Relaxed surfaces of RbCs2SbHf3Ge3O16 (Cm)

Miller indices refer to the conventional cell with roughly a = 11.6 Å, b = 11.4 Å, c = 8.2 Å, beta = 88.4°. A slab's termination, or an adsorbate's site, needn't be the most stable one. Unless it was free, the lattice is the bulk crystal's, which may come from another functional.

A (001) slab (4 Cs, 6 Ge, 6 Hf, 32 O, 2 Rb and 2 Sb atoms), relaxed in r2SCAN with the first 24 atoms held:
52
Lattice="8.164 0 0 -0.1616 8.1624 0 0 0 30.9009" pbc="T T F"
O 3.358 0.859 12.301
O 7.21 4.788 12.301
O 7.424 0.725 12.426
O 1.241 2.999 12.356
O 5.028 6.862 12.356
O 1.028 6.996 12.416
Ge 0.137 3.927 13.348
Rb 4.076 4.007 13.314
Ge 4.079 7.948 13.348
O 1.192 0.694 14.314
O 7.332 6.957 14.314
O 5.195 0.748 14.448
O 7.357 2.953 14.448
O 1.199 4.894 14.384
Sb 1.169 6.858 14.417
O 3.133 6.867 14.384
Hf 7.189 0.956 14.517
O 1.187 6.84 16.384
O 7.385 0.764 16.529
Cs 0.257 3.796 17.422
Cs 4.212 7.83 17.422
Ge 0.143 7.864 17.381
O 1.391 0.676 18.345
O 7.354 6.758 18.345
O 7.268 0.878 8.265
O 1.118 6.908 8.251
Ge 0.033 7.972 9.075
Cs 0.106 3.911 9.295
Cs 4.094 7.979 9.295
O 1.219 0.84 10.145
O 7.187 6.927 10.145
Hf 1.335 0.994 12.106
Hf 7.035 6.808 12.106
Hf 1.543 0.86 20.316
Hf 7.173 6.602 20.316
O 7.528 0.624 20.549
O 3.513 0.706 20.533
O 7.366 4.636 20.533
O 1.357 2.83 20.574
O 5.2 6.749 20.574
O 1.131 6.895 20.658
Ge 0.285 3.769 21.591
Ge 4.24 7.803 21.591
Rb 4.255 3.833 21.903
O 1.266 0.621 22.534
Hf 7.312 0.835 22.464
O 7.407 6.884 22.534
O 5.343 0.665 22.642
O 7.443 2.808 22.642
O 1.37 4.743 22.572
Sb 1.3 6.73 22.638
O 3.287 6.699 22.572

A (110) slab (4 Cs, 6 Ge, 6 Hf, 32 O, 2 Rb and 2 Sb atoms), relaxed in r2SCAN with the first 24 atoms held:
52
Lattice="8.164 0 0 -0.1637 8.1954 0 0 0 30.8383" pbc="T T F"
O 2.971 1.296 12.334
O 0.781 3.376 12.277
O 6.775 5.194 12.33
O 4.644 7.343 12.265
O 6.974 1.163 12.391
O 0.578 7.471 12.396
Ge 3.926 0.216 13.318
Ge 7.862 4.249 13.323
Cs 3.793 4.29 13.356
O 0.672 1.201 14.29
O 6.813 7.497 14.287
O 4.871 1.273 14.378
Sb 6.836 1.306 14.386
O 6.818 3.272 14.366
O 0.65 5.234 14.41
O 2.812 7.44 14.423
Hf 0.813 7.237 14.488
O 6.805 1.311 16.351
O 0.631 7.426 16.498
Rb 3.928 0.258 17.258
Ge 7.867 0.294 17.338
Cs 7.747 4.369 17.389
O 0.647 1.413 18.29
O 6.6 7.516 18.285
O 0.422 7.442 8.034
O 6.714 1.466 8.46
Ge 7.846 0.303 9.055
Cs 7.816 4.328 9.208
Rb 4.206 0.47 9.558
O 0.828 1.214 10.108
O 6.735 7.397 10.134
Hf 0.963 1.355 12.067
Hf 6.673 7.192 12.089
Hf 0.837 1.562 20.257
Hf 6.458 7.329 20.258
O 2.808 1.411 20.51
O 0.636 3.53 20.478
O 6.658 5.358 20.513
O 4.488 7.488 20.459
O 0.473 7.572 20.486
O 6.875 1.265 20.595
Ge 3.767 0.357 21.523
Ge 7.719 4.407 21.531
Cs 3.672 4.41 21.875
Hf 0.687 7.356 22.399
O 0.601 1.274 22.475
O 4.724 1.443 22.519
O 6.652 3.419 22.517
O 6.736 7.572 22.472
Sb 6.709 1.433 22.572
O 0.554 5.381 22.579
O 2.657 7.53 22.574

A (021) slab (6 Cs, 9 Ge, 9 Hf, 48 O, 3 Rb and 3 Sb atoms), relaxed in r2SCAN with the first 32 atoms held:
78
Lattice="11.4529 0 0 -5.7014 10.1703 0 0 0 30.3487" pbc="T T F"
O -2.655 8.847 12.78
O 2.792 8.845 12.783
O 1.373 1.188 12.88
O 10.168 1.189 12.884
O 0.034 3.756 12.878
O 5.795 9.007 12.89
Cs 5.763 0.395 13.377
Rb -2.73 5.274 13.398
Cs 2.88 5.461 13.432
Sb 0.051 2.164 14.029
Hf -4 9.558 14.087
Hf 4.141 9.562 14.09
O 0.046 0.444 15.061
O -1.345 2.983 15.144
O 4.244 2.976 15.082
O 7.333 2.982 15.069
O 5.799 5.573 15.075
O 3.006 0.434 15.237
O 1.445 2.975 15.154
O 8.543 0.428 15.25
O -4.196 7.984 15.313
O 4.33 7.982 15.319
Ge 2.874 2.1 15.725
Ge 8.691 2.095 15.727
Ge 5.798 7.156 15.797
Hf 5.79 3.803 16.064
O 2.79 2.161 17.471
O 8.797 2.163 17.468
O 5.794 2.323 17.578
O 4.465 4.675 17.572
O 7.123 4.675 17.567
O 5.784 7.242 17.565
O 5.704 0.754 8.336
O 0.033 5.512 8.415
O -1.391 8.057 8.533
O 1.439 8.064 8.499
Cs 8.469 1.834 9.1
Sb 0.031 9.256 9.148
Cs 5.784 7.402 9.192
Rb 3.047 1.756 9.364
Hf -1.408 6.271 9.544
Hf 1.493 6.28 9.517
O 0.063 2.1 10.406
O -4.119 9.659 10.405
O 4.236 9.668 10.407
O -1.476 4.478 10.617
O 1.572 4.481 10.59
O -3.012 7.079 10.615
O 3.099 7.107 10.572
O -1.296 9.702 10.613
O 1.396 9.707 10.593
O 0.051 6.933 10.66
Ge -2.728 8.765 11.042
Ge 2.832 8.787 11.036
Ge 0.053 3.72 11.081
Hf 0.035 0.344 11.399
Cs 0.061 3.779 17.88
Rb 3.218 8.806 17.918
Cs -3.083 9.021 18.071
Hf 4.093 2.977 18.768
Hf 7.493 2.967 18.768
Sb 5.798 5.681 18.771
O -1.333 6.427 18.771
O 1.506 6.494 18.763
O 5.793 3.937 19.741
O 8.815 4.036 19.798
O 2.764 4.054 19.779
O 4.292 6.496 19.774
O 7.306 6.485 19.776
O 7.281 1.232 19.942
Ge -2.52 5.769 19.939
Ge 2.663 5.787 19.93
O 4.3 1.252 19.953
Ge 5.787 0.477 20.072
Hf 0.069 6.969 20.234
O 0.056 8.968 20.203
O -1.523 6.306 21.292
O 1.647 6.28 21.286
